Relaxed structures: Pa-3 CuS2(110) on P63/mmc BaAgP(11-20)

3 cells of CuS2(110) on 2 of BaAgP(11-20), with [1-10] along [1-100]; the film is strained by +2.6% and −4.7% in the plane and +0.9% along its normal. The learned potential PET-MAD placed the film on the substrate, for up to three pairs of terminations. DFT then relaxed up to 6 Å on each side of the interface, with the rest of the substrate held and the rest of the film rigid, and the same atoms of each slab alone.

The interface (40 Ag, 40 Ba, 36 Cu, 40 P and 72 S atoms), relaxed in r2SCAN+rVV10:
228
Lattice="7.7661 0 0 0 17.7294 0 0 0 48" pbc="T T F"
Ba 3.886 0.001 7.065
P 6.258 2.217 7.1
Ba 3.882 4.432 7.065
P 1.51 6.65 7.103
Ba 3.886 8.866 7.065
P 6.258 11.082 7.1
Ba 3.882 13.297 7.065
P 1.51 15.515 7.103
Ag 0.922 2.214 7.36
Ag 6.843 6.64 7.361
Ag 0.922 11.079 7.36
Ag 6.843 15.504 7.361
P 2.619 2.22 9.268
P 5.149 6.652 9.266
P 2.619 11.085 9.268
P 5.149 15.517 9.266
Ag 5.209 2.216 9.38
Ba 7.764 4.43 9.38
Ag 2.56 6.647 9.382
Ba 0 8.863 9.373
Ag 5.209 11.081 9.38
Ba 7.764 13.294 9.38
Ag 2.56 15.511 9.382
Ba 0 17.727 9.373
Ba 3.883 0 11.589
Ag 1.294 2.216 11.589
P 6.472 2.216 11.589
Ba 3.883 4.432 11.589
P 1.294 6.649 11.589
Ag 6.472 6.649 11.589
Ba 3.883 8.865 11.589
Ag 1.294 11.081 11.589
P 6.472 11.081 11.589
Ba 3.883 13.297 11.589
P 1.294 15.513 11.589
Ag 6.472 15.513 11.589
Ba 0 0 13.831
P 2.589 2.216 13.831
Ag 5.177 2.216 13.831
Ba 0 4.432 13.831
Ag 2.589 6.649 13.831
P 5.177 6.649 13.831
Ba 0 8.865 13.831
P 2.589 11.081 13.831
Ag 5.177 11.081 13.831
Ba 0 13.297 13.831
Ag 2.589 15.513 13.831
P 5.177 15.513 13.831
Ba 3.883 0 16.073
Ag 1.294 2.216 16.073
P 6.472 2.216 16.073
Ba 3.883 4.432 16.073
P 1.294 6.649 16.073
Ag 6.472 6.649 16.073
Ba 3.883 8.865 16.073
Ag 1.294 11.081 16.073
P 6.472 11.081 16.073
Ba 3.883 13.297 16.073
P 1.294 15.513 16.073
Ag 6.472 15.513 16.073
Ba 0 0 18.315
P 2.589 2.216 18.315
Ag 5.177 2.216 18.315
Ba 0 4.432 18.315
Ag 2.589 6.649 18.315
P 5.177 6.649 18.315
Ba 0 8.865 18.315
P 2.589 11.081 18.315
Ag 5.177 11.081 18.315
Ba 0 13.297 18.315
Ag 2.589 15.513 18.315
P 5.177 15.513 18.315
Ba 3.883 0 20.557
Ag 1.294 2.216 20.557
P 6.472 2.216 20.557
Ba 3.883 4.432 20.557
P 1.294 6.649 20.557
Ag 6.472 6.649 20.557
Ba 3.883 8.865 20.557
Ag 1.294 11.081 20.557
P 6.472 11.081 20.557
Ba 3.883 13.297 20.557
P 1.294 15.513 20.557
Ag 6.472 15.513 20.557
Ag 5.168 2.196 22.733
P 2.593 2.218 22.75
Ba 0.012 4.452 22.758
Ag 2.586 6.697 22.817
P 5.157 6.677 22.755
Ba 7.736 8.928 22.808
P 2.594 11.068 22.782
Ba 7.742 13.325 22.826
Ag 2.607 15.364 22.788
P 5.181 15.48 22.827
Ba 7.753 17.68 22.768
Ag 5.133 11.201 22.862
Ba 3.735 17.587 24.823
Ag 1.226 2.146 24.91
P 6.504 2.321 24.859
Ba 3.862 4.387 24.945
Ag 6.536 6.651 24.899
Ag 1.262 11.111 24.949
P 1.265 6.594 25.043
P 6.468 11.2 25.036
P 1.295 15.517 24.992
Ba 3.9 9.006 25.072
Ag 6.493 15.678 25.098
Ba 4.003 13.393 25.822
Ag 5.165 1.693 26.818
P 5.06 6.52 26.864
P 2.734 2.263 26.964
Ag 2.503 6.753 27.178
P 2.364 10.866 27.203
Ba 0.213 13.408 27.153
Ba 7.633 4.218 27.305
P 5.427 16.628 27.305
Ba 7.427 9.024 27.4
Ba 0.545 17.596 27.457
Ag 4.26 10.266 28.529
Ag 3.465 16.006 28.463
S 6.185 6.564 28.603
S 2.504 13.465 29.005
S 6.13 1.68 29.082
S 2.649 1.891 29.084
S 5.7 13.481 29.055
S 2.809 7.616 29.49
Cu 1.767 11.234 29.456
S 1.385 15.214 29.603
Cu 5.764 17.137 29.703
S 1.39 3.391 29.899
S 1.295 8.977 29.981
Cu 2.14 5.542 30.139
Cu 6.013 11.572 30.123
S 5.774 9.36 30.198
Cu 2.241 17.636 30.2
Cu 6.056 5.211 30.294
S 5.882 14.921 30.549
S 5.989 3.024 30.684
S 0.22 0.212 31.091
S 0.305 12.08 31.061
S 0.242 6.185 31.215
Cu 0.247 14.426 31.833
S 4.97 0.18 31.856
Cu 0.293 2.571 31.903
Cu 4.269 8.681 31.862
S 3.376 4.919 32.01
S 4.976 6.149 32.022
Cu 0.386 8.503 32.023
S 3.291 10.89 31.951
S 4.855 12.148 32.039
S 3.332 16.721 31.97
Cu 4.231 2.532 32.079
Cu 4.191 14.448 32.052
S 0.243 10.866 32.713
S 0.258 16.703 32.711
S 0.264 4.965 32.846
S 2.262 1.958 33.113
S 2.391 7.893 33.126
S 2.229 13.83 33.089
S 6.99 1.969 33.978
S 5.35 3.136 34.045
Cu 2.255 5.509 34.005
Cu 6.123 5.525 34.023
S 6.998 7.95 33.954
S 5.35 9.111 33.959
Cu 2.226 11.407 33.971
Cu 6.119 11.44 33.977
S 6.974 13.802 33.975
S 5.348 14.998 34.043
Cu 2.245 17.299 34
Cu 6.131 17.318 33.951
S 2.259 3.133 34.793
S 2.259 9.042 34.793
S 2.259 14.952 34.793
S 4.221 0.177 35.205
S 4.221 6.087 35.205
S 4.221 11.997 35.205
S 1.155 0.158 36.018
Cu 0.311 2.546 35.969
Cu 4.223 2.536 35.993
S 7.259 4.94 36.027
S 1.155 6.068 36.018
Cu 4.223 8.446 35.993
Cu 0.311 8.456 35.969
S 7.259 10.85 36.027
S 1.155 11.977 36.018
Cu 0.311 14.366 35.969
Cu 4.223 14.356 35.993
S 7.259 16.759 36.027
S 4.222 4.923 36.866
S 4.222 10.832 36.866
S 4.222 16.742 36.866
S 6.173 1.967 37.205
S 6.173 7.877 37.205
S 6.173 13.787 37.205
S 1.452 3.147 37.939
S 1.452 9.057 37.939
S 1.452 14.967 37.939
S 3.026 1.892 37.963
S 3.026 7.802 37.963
S 3.026 13.712 37.963
Cu 2.257 5.465 38.095
Cu 6.181 5.61 38.123
Cu 2.257 11.375 38.095
Cu 6.181 11.52 38.123
Cu 2.257 17.285 38.095
Cu 6.181 17.43 38.123
S 6.169 3.206 38.837
S 6.169 9.116 38.837
S 6.169 15.025 38.837
S 0.386 0.148 39.49
S 0.386 6.058 39.49
S 0.386 11.968 39.49
Cu 4.235 2.577 39.703
Cu 4.235 8.487 39.703
Cu 4.235 14.396 39.703
Cu 0.33 2.708 39.84
Cu 0.33 8.618 39.84
Cu 0.33 14.528 39.84
S 4.94 0.267 40.124
S 3.456 4.813 40.097
S 4.94 6.177 40.124
S 3.456 10.723 40.097
S 4.94 12.087 40.124
S 3.456 16.632 40.097
S 0.407 4.679 40.997
S 0.407 10.589 40.997
S 0.407 16.498 40.997

The strained slab of Pa-3 CuS2(110) alone (36 Cu and 72 S atoms), relaxed in r2SCAN+rVV10:
108
Lattice="7.7661 0 0 0 17.7294 0 0 0 25.6" pbc="T T F"
S 5.983 8.124 6.713
S 6.033 1.482 6.939
S 6.042 13.602 6.883
S 1.482 3.234 7.737
S 1.507 9.183 7.728
S 1.506 15.067 7.725
S 2.976 1.871 7.769
S 3.015 7.83 7.787
S 2.995 13.695 7.758
Cu 6.131 6.394 8.009
Cu 6.123 11.648 7.994
Cu 6.146 17.251 8.029
Cu 2.212 5.54 8.12
Cu 2.196 11.454 8.128
Cu 2.214 17.321 8.14
S 6.055 2.885 8.388
S 6.039 9.331 8.358
S 6.067 14.94 8.428
S 0.283 0.228 9.048
S 0.296 6.236 8.992
S 0.281 12.141 9.054
Cu 0.266 2.643 9.733
Cu 0.291 8.665 9.746
Cu 4.195 2.494 9.755
S 3.458 4.88 9.847
Cu 4.166 8.525 9.791
Cu 4.176 14.358 9.793
Cu 0.29 14.502 9.772
S 4.998 6.183 9.899
S 3.409 10.832 9.922
S 3.417 16.655 9.924
S 5.004 0.151 9.95
S 4.981 12.091 9.956
S 0.249 4.964 10.605
S 0.271 10.906 10.672
S 0.288 16.771 10.693
S 2.235 1.998 10.995
S 2.224 7.913 11.007
S 2.221 13.819 11.01
S 6.962 2.022 11.827
S 5.294 3.156 11.822
S 6.965 7.951 11.809
S 5.295 9.083 11.835
S 6.96 13.844 11.85
Cu 2.229 5.499 11.862
Cu 6.141 5.558 11.88
Cu 2.234 11.41 11.908
Cu 6.128 11.465 11.915
S 5.299 14.978 11.863
Cu 2.241 17.308 11.909
Cu 6.132 17.358 11.923
S 2.227 3.158 12.683
S 2.227 9.068 12.683
S 2.227 14.978 12.683
S 4.189 0.203 13.095
S 4.189 6.113 13.095
S 4.189 12.023 13.095
S 1.124 0.183 13.909
Cu 0.279 2.572 13.859
Cu 4.191 2.562 13.883
S 7.227 4.965 13.917
S 1.124 6.093 13.909
Cu 0.279 8.482 13.859
Cu 4.191 8.472 13.883
S 7.227 10.875 13.917
S 1.124 12.003 13.909
Cu 0.279 14.391 13.859
Cu 4.191 14.382 13.883
S 7.227 16.785 13.917
S 4.19 4.948 14.757
S 4.19 10.858 14.757
S 4.19 16.768 14.757
S 6.141 1.993 15.095
S 6.141 7.902 15.095
S 6.141 13.812 15.095
S 1.42 3.173 15.829
S 1.42 9.083 15.829
S 1.42 14.993 15.829
S 2.995 1.918 15.854
S 2.995 7.828 15.854
S 2.995 13.738 15.854
Cu 2.225 5.491 15.985
Cu 6.149 5.636 16.013
Cu 2.225 11.401 15.985
Cu 6.149 11.545 16.013
Cu 2.225 17.31 15.985
Cu 6.149 17.455 16.013
S 6.137 3.232 16.728
S 6.137 9.141 16.728
S 6.137 15.051 16.728
S 0.354 0.174 17.38
S 0.354 6.084 17.38
S 0.354 11.993 17.38
Cu 4.203 2.602 17.593
Cu 4.203 8.512 17.593
Cu 4.203 14.422 17.593
Cu 0.299 2.734 17.731
Cu 0.299 8.644 17.731
Cu 0.299 14.553 17.731
S 4.908 0.293 18.015
S 3.424 4.838 17.988
S 4.908 6.203 18.015
S 3.424 10.748 17.988
S 4.908 12.112 18.015
S 3.424 16.658 17.988
S 0.375 4.705 18.888
S 0.375 10.614 18.888
S 0.375 16.524 18.888
